Relaxed structures: Fm-3m Al(100) on I41/amd Mg2NF(001)

9 cells of Al(100) on 4 of Mg2NF(001), with [01-1] along [100]; the film is strained by −1.5% and −1.5% in the plane and +1.8% along its normal. The learned potential PET-MAD placed the film on the substrate, for up to three pairs of terminations. DFT then relaxed up to 6 Å on each side of the interface, with the rest of the substrate held and the rest of the film rigid, and the same atoms of each slab alone.

The interface (Al54F32Mg64N32), relaxed in r2SCAN+rVV10:
182
Lattice="8.3123 0 0 0 8.3123 0 0 0 44.8" pbc="T T F"
Mg 2.074 2.078 6.925
Mg 6.23 2.078 6.925
Mg 2.074 6.234 6.925
Mg 6.23 6.234 6.925
F 4.154 2.078 6.987
F 8.31 2.078 6.987
F 4.154 6.234 6.987
F 8.31 6.234 6.987
N 2.074 0 7.256
N 6.23 0 7.256
N 2.074 4.156 7.256
N 6.23 4.156 7.256
Mg 4.153 4.154 7.514
Mg 8.309 4.154 7.514
Mg 4.153 8.31 7.514
Mg 8.309 8.31 7.514
Mg 2.076 -0.001 9.353
Mg 6.232 -0.001 9.353
Mg 2.076 4.155 9.353
Mg 6.232 4.155 9.353
N 4.155 0 9.729
N 8.311 0 9.729
N 4.155 4.156 9.729
N 8.311 4.156 9.729
F 2.077 2.076 9.786
F 6.233 2.076 9.786
F 2.077 6.233 9.786
F 6.233 6.233 9.786
Mg 4.154 2.077 10.118
Mg 8.31 2.077 10.118
Mg 4.154 6.234 10.118
Mg 8.31 6.234 10.118
Mg 0 0 11.86
Mg 4.156 0 11.86
Mg 0 4.156 11.86
Mg 4.156 4.156 11.86
F 2.078 0 12.229
F 6.234 0 12.229
N 0 2.078 12.229
N 4.156 2.078 12.229
F 2.078 4.156 12.229
F 6.234 4.156 12.229
N 0 6.234 12.229
N 4.156 6.234 12.229
Mg 2.078 2.078 12.597
Mg 6.234 2.078 12.597
Mg 2.078 6.234 12.597
Mg 6.234 6.234 12.597
Mg 0 2.078 14.357
Mg 4.156 2.078 14.357
Mg 0 6.234 14.357
Mg 4.156 6.234 14.357
F 0 0 14.725
F 4.156 0 14.725
N 2.078 2.078 14.725
N 6.234 2.078 14.725
F 0 4.156 14.725
F 4.156 4.156 14.725
N 2.078 6.234 14.725
N 6.234 6.234 14.725
Mg 2.078 0 15.094
Mg 6.234 0 15.094
Mg 2.078 4.156 15.094
Mg 6.234 4.156 15.094
Mg 2.078 2.078 16.853
Mg 6.234 2.078 16.853
Mg 2.078 6.234 16.853
Mg 6.234 6.234 16.853
N 2.078 0 17.222
N 6.234 0 17.222
F 0 2.078 17.222
F 4.156 2.078 17.222
N 2.078 4.156 17.222
N 6.234 4.156 17.222
F 0 6.234 17.222
F 4.156 6.234 17.222
Mg 0 0 17.591
Mg 4.156 0 17.591
Mg 0 4.156 17.591
Mg 4.156 4.156 17.591
Mg 2.078 0 19.35
Mg 6.234 0 19.35
Mg 2.078 4.156 19.35
Mg 6.234 4.156 19.35
N 0 0 19.718
N 4.156 0 19.718
F 2.078 2.078 19.718
F 6.234 2.078 19.718
N 0 4.156 19.718
N 4.156 4.156 19.718
F 2.078 6.234 19.718
F 6.234 6.234 19.718
Mg 0 2.078 20.087
Mg 4.156 2.078 20.087
Mg 0 6.234 20.087
Mg 4.156 6.234 20.087
Mg 4.176 0 21.865
Mg 8.295 0 21.866
Mg 4.181 4.156 21.893
Mg 8.29 4.156 21.893
F 6.235 0 22.098
F 6.235 4.156 22.09
N 0.03 2.07 22.203
N 4.129 2.07 22.203
N 0.03 6.242 22.203
N 4.129 6.242 22.203
F 2.079 0 22.411
Mg 2.08 2.026 22.543
Mg 6.236 2.077 22.537
F 2.079 4.156 22.503
Mg 6.236 6.235 22.537
Mg 2.08 6.286 22.543
F 0.043 4.156 24.34
F 4.117 4.156 24.338
Mg 4.215 2.07 24.371
Mg 8.257 2.071 24.372
Mg 4.215 6.242 24.371
Mg 8.257 6.241 24.372
F 0.086 0 24.504
F 4.074 0 24.505
N 6.236 2.079 24.628
Mg 2.08 4.156 24.584
N 6.236 6.233 24.628
N 2.08 2.104 24.803
N 2.08 6.208 24.803
Mg 2.08 0 25.035
Mg 6.237 0 25.178
Mg 6.236 4.156 25.189
Al 2.084 2.383 26.713
Al 2.083 5.929 26.713
Al 4.718 2.776 27.706
Al 7.773 2.777 27.709
Al 4.718 5.529 27.706
Al 7.773 5.528 27.709
Al 4.876 8.309 27.836
Al 7.639 8.309 27.83
Al 2.103 8.311 27.942
Al 6.256 1.419 29.709
Al 0.749 4.152 29.699
Al 3.447 4.153 29.702
Al 6.252 4.152 29.685
Al 6.256 6.886 29.709
Al 0.72 1.414 29.769
Al 3.48 1.413 29.773
Al 0.72 6.892 29.768
Al 3.479 6.892 29.772
Al 2.099 2.781 31.693
Al 4.866 2.785 31.685
Al 7.645 2.785 31.684
Al 2.099 5.525 31.693
Al 4.866 5.52 31.685
Al 7.645 5.52 31.684
Al 2.099 8.309 31.705
Al 4.873 8.309 31.658
Al 7.639 8.309 31.656
Al 0.714 1.382 33.679
Al 3.485 1.382 33.679
Al 6.256 1.382 33.679
Al 0.714 4.153 33.679
Al 3.485 4.153 33.679
Al 6.256 4.153 33.679
Al 0.714 6.923 33.679
Al 3.485 6.923 33.679
Al 6.256 6.923 33.679
Al 2.098 2.766 35.718
Al 4.869 2.766 35.718
Al 7.639 2.766 35.718
Al 2.098 5.537 35.718
Al 4.869 5.537 35.718
Al 7.639 5.537 35.718
Al 2.098 8.308 35.718
Al 4.869 8.308 35.718
Al 7.639 8.308 35.718
Al 0.713 1.379 37.77
Al 3.484 1.379 37.77
Al 6.255 1.379 37.77
Al 0.713 4.15 37.77
Al 3.484 4.15 37.77
Al 6.255 4.15 37.77
Al 0.713 6.921 37.77
Al 3.484 6.921 37.77
Al 6.255 6.921 37.77

The strained slab of Fm-3m Al(100) alone (Al54), relaxed in r2SCAN+rVV10:
54
Lattice="8.3123 0 0 0 8.3123 0 0 0 24" pbc="T T F"
Al 2.113 2.766 7.099
Al 4.884 2.766 7.099
Al 7.655 2.766 7.099
Al 2.113 5.537 7.099
Al 4.884 5.537 7.099
Al 7.655 5.537 7.099
Al 2.113 8.308 7.099
Al 4.884 8.308 7.099
Al 7.655 8.308 7.099
Al 0.728 1.381 9.082
Al 3.498 1.381 9.082
Al 6.269 1.381 9.082
Al 0.728 4.152 9.082
Al 3.498 4.152 9.082
Al 6.269 4.152 9.082
Al 0.728 6.923 9.082
Al 3.498 6.923 9.082
Al 6.269 6.923 9.082
Al 2.113 2.767 11.005
Al 4.884 2.767 11.005
Al 7.655 2.767 11.005
Al 2.113 5.537 11.005
Al 4.884 5.537 11.005
Al 7.655 5.537 11.005
Al 2.113 8.308 11.005
Al 4.884 8.308 11.005
Al 7.655 8.308 11.005
Al 0.728 1.381 13.019
Al 3.498 1.381 13.019
Al 6.269 1.381 13.019
Al 0.728 4.152 13.019
Al 3.498 4.152 13.019
Al 6.269 4.152 13.019
Al 0.728 6.923 13.019
Al 3.498 6.923 13.019
Al 6.269 6.923 13.019
Al 2.111 2.766 15.058
Al 4.882 2.766 15.058
Al 7.652 2.766 15.058
Al 2.111 5.536 15.058
Al 4.882 5.536 15.058
Al 7.652 5.536 15.058
Al 2.111 8.307 15.058
Al 4.882 8.307 15.058
Al 7.652 8.307 15.058
Al 0.726 1.379 17.11
Al 3.497 1.379 17.11
Al 6.268 1.379 17.11
Al 0.726 4.15 17.11
Al 3.497 4.15 17.11
Al 6.268 4.15 17.11
Al 0.726 6.92 17.11
Al 3.497 6.92 17.11
Al 6.268 6.92 17.11
